Relaxed structures from a DFT study of an adlayer of CO on Si/Ti-terminated C54-TiSi2(131) (axes a < b < c)

They can include metastable forms and reference structures, such as a clean host or a free molecule. Learned potentials proposed many of the starting structures, and made any amorphous part.

A slab (C17O17Si48Ti24), relaxed in rev-vdW-DF2 with the first 36 atoms held:
106
Lattice="11.2998 0 0 -0.3276 9.7828 0 0 0 25" pbc="T T F"
Ti 2.534 0.134 6.02
Si -0.004 1.211 6
Si 8.731 2.317 6.04
Ti 6.192 3.394 6.02
Si 3.653 4.472 6
Si 1.088 5.578 6.04
Ti 9.849 6.655 6.02
Si 7.311 7.733 6
Si 4.746 8.839 6.04
Si 6.667 0.95 6.575
Si 4.103 2.057 6.615
Ti 1.564 3.134 6.596
Si 10.325 4.211 6.575
Si 7.76 5.317 6.615
Ti 5.221 6.395 6.596
Si 2.682 7.472 6.575
Si 0.117 8.578 6.615
Ti 8.879 9.656 6.596
Si 4.083 0.167 8.302
Si 1.518 1.274 8.342
Ti 10.279 2.351 8.322
Si 7.74 3.428 8.302
Si 5.175 4.535 8.342
Ti 2.636 5.612 8.322
Si 0.098 6.689 8.302
Si 8.832 7.796 8.342
Ti 6.294 8.873 8.322
Si 8.189 1.013 8.918
Ti 5.651 2.09 8.898
Si 3.112 3.168 8.878
Si 0.547 4.274 8.918
Ti 9.308 5.351 8.898
Si 6.769 6.428 8.878
Si 4.204 7.535 8.918
Ti 1.666 8.612 8.898
Si 10.427 9.69 8.878
Si 4.188 5.63 10.547
Ti 3.082 1.304 10.586
Si 0.487 2.449 10.551
Si 1.581 6.752 10.6
Si 7.791 9.004 10.633
Si 5.555 0.228 10.677
Si 9.187 3.514 10.736
Ti 6.721 4.584 10.734
Ti 10.385 7.866 10.708
Si 0.974 0.022 11.043
Si 8.254 6.547 10.999
Si 10.857 5.375 11.111
Si 4.626 3.237 11.228
Ti 2.068 4.348 11.183
Si 3.161 8.625 11.187
Si 7.181 2.1 11.286
Ti 5.713 7.565 11.34
Ti 9.765 1.063 11.356
Si 2.075 2.419 12.688
Si 4.393 1.233 12.884
Si 8.304 4.722 12.879
Si 5.574 5.602 12.938
Si 0.889 8.196 12.875
Ti 10.78 3.541 12.973
Ti 2.931 6.611 13.003
Si 9.528 8.899 12.997
Ti 6.973 0.197 13.064
Si 7.618 7.628 13.119
Si 0.232 1.158 13.235
Si 3.6 4.249 13.301
Si 0.255 5.947 13.488
Si 8.922 1.694 13.722
Ti 5.97 3.119 13.726
Si 4.867 8.051 13.7
C 3.529 2.544 14.181
C 7.816 6.13 14.201
C 8.637 3.465 14.271
C 0.319 9.444 14.289
C 4.425 9.759 14.308
O 6.469 5.704 14.504
C 2.773 7.738 14.595
O 10.259 8.949 14.608
C 2.542 5.578 14.731
C 0.205 3.381 14.863
C 7.243 9.372 14.906
Ti 2.674 0.384 15.005
C 9.738 1.246 15.418
C 6.545 2.003 15.421
O 2.959 2.249 15.372
Ti 9.538 5.548 15.363
C 5.286 7.384 15.468
O 4.61 0.254 15.587
O 8.647 3.843 15.57
C 5.324 3.895 15.574
O 2.554 8.159 15.716
O 2.398 5.249 15.855
O 0.542 3.238 15.97
O 7.564 9.025 15.976
C 10.863 6.969 16.212
O 9.992 1.261 16.535
O 6.854 1.73 16.501
O 5.007 4.193 16.636
O 5.12 7.189 16.581
C 8.263 6.353 16.826
O 0.184 7.645 16.907
C 1.906 0.534 17.072
C 10.221 4.872 17.334
O 7.629 6.706 17.711
O 1.516 0.639 18.131
O 10.459 4.555 18.402
